Relaxed structures from a DFT study of the aqueous cleavage of the Si-O bond of Si(OH)3-OSO2OH (a cluster model of SiO2 in sulfuric acid) by water (helped by H3PO4); 3 further explicit waters

They can include metastable forms and fragments. Learned potentials proposed many of the starting structures.

The reactants' complex (15 H, 15 O, 1 P, 1 S and 1 Si atoms, singlet), relaxed in B3LYP-D4 in a continuum of water:
33
pbc="F F F"
O -1.121 -2.498 -0.536
S -1.531 -1.94 0.755
O -1.848 -2.953 1.736
O -2.526 -0.883 0.634
O -0.241 -1.158 1.317
Si 1.399 -1.558 1.393
O 1.653 -2.741 2.472
O 1.915 -1.999 -0.075
O 2.098 -0.236 2.013
O -0.89 1.088 3.017
O -0.588 -1.292 -2.776
P 0.327 -0.025 -2.83
O -0.575 1.248 -2.749
O 0.922 0.01 -4.288
O 1.444 -0.053 -1.844
O -2.132 1.46 -0.679
O 1.842 1.735 0.127
O -0.444 2.554 0.972
H -1.133 2.204 0.315
H 1.383 -3.652 2.278
H 1.735 1.18 -0.69
H 2.107 0.565 1.434
H 1.759 -1.357 -0.817
H -0.596 2.021 1.841
H -0.784 -1.701 -1.874
H -1.204 1.314 -1.956
H -0.258 1.204 3.744
H -2.984 1.896 -0.84
H 2.527 2.394 -0.068
H 0.279 0.084 -5.016
H -0.678 0.217 2.627
H 0.475 2.281 0.612
H -2.333 0.589 -0.25

The products' complex (15 H, 15 O, 1 P, 1 S and 1 Si atoms, singlet), relaxed in B3LYP-D4 in a continuum of water:
33
pbc="F F F"
O -0.705 -4.404 0.36
S -0.24 -3.05 0.554
O 1.185 -2.958 0.857
O -1.034 -2.529 1.823
O -0.609 -2.134 -0.551
Si 2.008 0.401 -1.705
O 3.249 -0.087 -0.771
O 2.596 1.062 -3.078
O 1.049 -0.792 -2.253
O 0.816 1.093 1.734
O -1.546 0.05 1.709
P -2.592 0.462 0.718
O -3.994 0.193 1.382
O -2.492 -0.337 -0.622
O -2.601 1.969 0.339
O 2.517 -0.814 1.791
O 1.16 1.489 -0.795
O -1.114 2.648 -1.674
H -2.022 2.251 -0.447
H 3.087 -0.343 0.168
H 0.951 1.332 0.751
H 0.491 -1.294 -1.616
H 3.225 1.795 -3.01
H -1.033 3.606 -1.815
H -1.164 -1.528 1.824
H -4.775 0.434 0.851
H -0.117 0.697 1.783
H 3.103 -1.008 2.54
H 0.346 1.91 -1.175
H -1.812 -1.081 -0.624
H 1.482 0.332 1.9
H -1.46 2.289 -2.508
H 2.045 -1.653 1.56

An intermediate (15 H, 15 O, 1 P, 1 S and 1 Si atoms, singlet), relaxed in B3LYP-D4 in a continuum of water:
33
pbc="F F F"
O -1.317 -0.783 -2.622
S -2.434 -1.494 -1.94
O -1.945 -2.683 -1.236
O -3.548 -1.741 -2.831
O -2.947 -0.509 -0.851
Si -2.037 0.264 0.517
O -1.053 1.146 -0.511
O -3.445 0.933 1.063
O -1.401 -1.17 1.074
O -1.241 1.081 1.973
O 3.552 2.551 -0.263
P 2.403 1.494 -0.462
O 2.353 0.875 -1.818
O 1.161 2.356 -0.09
O 2.644 0.425 0.672
O 1.226 -1.744 0.475
O 1.135 -1.354 -2.101
O 1.064 0.788 2.992
H 1.152 -1.663 -1.137
H 2.144 -0.455 0.577
H -4.216 0.772 0.499
H -1.65 -1.942 0.527
H -0.289 0.91 2.333
H -1.478 2.004 2.155
H 4.451 2.227 -0.452
H -1.07 0.846 -1.44
H 0.261 1.891 -0.232
H 0.326 -1.543 0.833
H 1.53 -2.56 0.903
H 0.158 -1.16 -2.326
H 1.626 -0.452 -2.073
H 1.745 0.724 2.291
H 1.14 -0.035 3.5

An intermediate (15 H, 15 O, 1 P, 1 S and 1 Si atoms, singlet), relaxed in B3LYP-D4 in a continuum of water:
33
pbc="F F F"
O 1.874 1.532 0.751
S 0.908 0.845 1.598
O 0.73 1.485 2.893
O 1.16 -0.595 1.71
O -0.472 0.993 0.844
Si -1.746 -0.05 0.442
O -3.086 0.807 0.035
O -1.561 -1.672 0.58
O -1.276 -0.071 -1.309
O -2.337 -0.106 2.235
O 2.218 -3.657 -2.075
P 1.647 -2.295 -1.522
O 0.156 -2.208 -1.556
O 2.375 -1.294 -2.464
O 2.23 -2.172 -0.073
O -0.4 2.026 -2.448
O 2.161 1.21 -1.928
O -1.89 1.982 3.624
H 2.114 1.327 -0.946
H 1.777 -1.536 0.565
H -1.019 -2.117 -0.104
H -0.656 -0.818 -1.566
H -2.231 0.726 2.836
H -2.05 -0.884 2.743
H 1.839 -4.46 -1.676
H -3.695 1.04 0.751
H 2.29 -0.296 -2.244
H -0.972 0.793 -1.782
H -0.616 2.067 -3.393
H 0.569 1.838 -2.401
H 2.932 1.718 -2.224
H -0.912 1.961 3.529
H -2.065 1.88 4.573
